Relaxed structures: LaSiTe3

In LaSiTe3, every Si atom was replaced by Ge or Sn. Each began in the structure of LaSiTe3, and the atoms and the lattice relaxed within its symmetry.

LaSiTe3 (P-31m), unstable to distortion according to a learned potential, relaxed in r2SCAN+D3(BJ) (VASP):
{"group": "P-31m", "cell": {"a": 7.571, "c": 7.355}, "sites": [["La", "2c", "1/3", "2/3", 0], ["Si", "2e", 0, 0, 0.1575], ["Te", "6k", 0, 0.3161, 0.2668]]}

LaGeTe3 (P-31m), relaxed in rev-vdW-DF2 (VASP):
{"group": "P-31m", "cell": {"a": 7.594, "c": 7.288}, "sites": [["Ge", "2e", 0, 0, 0.1687], ["La", "2c", "1/3", "2/3", 0], ["Te", "6k", 0, 0.3301, 0.2774]]}

LaSnTe3 (P-31m), relaxed in rev-vdW-DF2 (VASP):
{"group": "P-31m", "cell": {"a": 7.687, "c": 7.413}, "sites": [["La", "2c", "1/3", "2/3", 0], ["Sn", "2e", 0, 0, 0.1875], ["Te", "6k", 0, 0.3528, 0.2844]]}

LaSnTe3 (P-31m), relaxed in HSE06+D3 (VASP):
{"group": "P-31m", "cell": {"a": 7.715, "c": 7.603}, "sites": [["La", "2c", "1/3", "2/3", 0], ["Sn", "2e", 0, 0, 0.1804], ["Te", "6k", 0, 0.3463, 0.2727]]}

LaGeTe3 (P-31m), held on the lattice of LaSiTe3, relaxed in r2SCAN+D3(BJ) (VASP):
{"group": "P-31m", "cell": {"a": 7.571, "c": 7.358}, "sites": [["Ge", "2e", 0, 0, 0.1651], ["La", "2c", "1/3", "2/3", 0], ["Te", "6k", 0, 0.3262, 0.2729]]}

LaGeTe3 (P-31m), held on the lattice of LaSiTe3, relaxed in rev-vdW-DF2 (VASP):
{"group": "P-31m", "cell": {"a": 7.549, "c": 7.292}, "sites": [["Ge", "2e", 0, 0, 0.1687], ["La", "2c", "1/3", "2/3", 0], ["Te", "6k", 0, 0.3313, 0.2793]]}

LaGeTe3 (P-31m), held on the lattice of LaSiTe3, relaxed in HSE06+D3 (VASP):
{"group": "P-31m", "cell": {"a": 7.572, "c": 7.503}, "sites": [["Ge", "2e", 0, 0, 0.1617], ["La", "2c", "1/3", "2/3", 0], ["Te", "6k", 0, 0.3253, 0.2672]]}
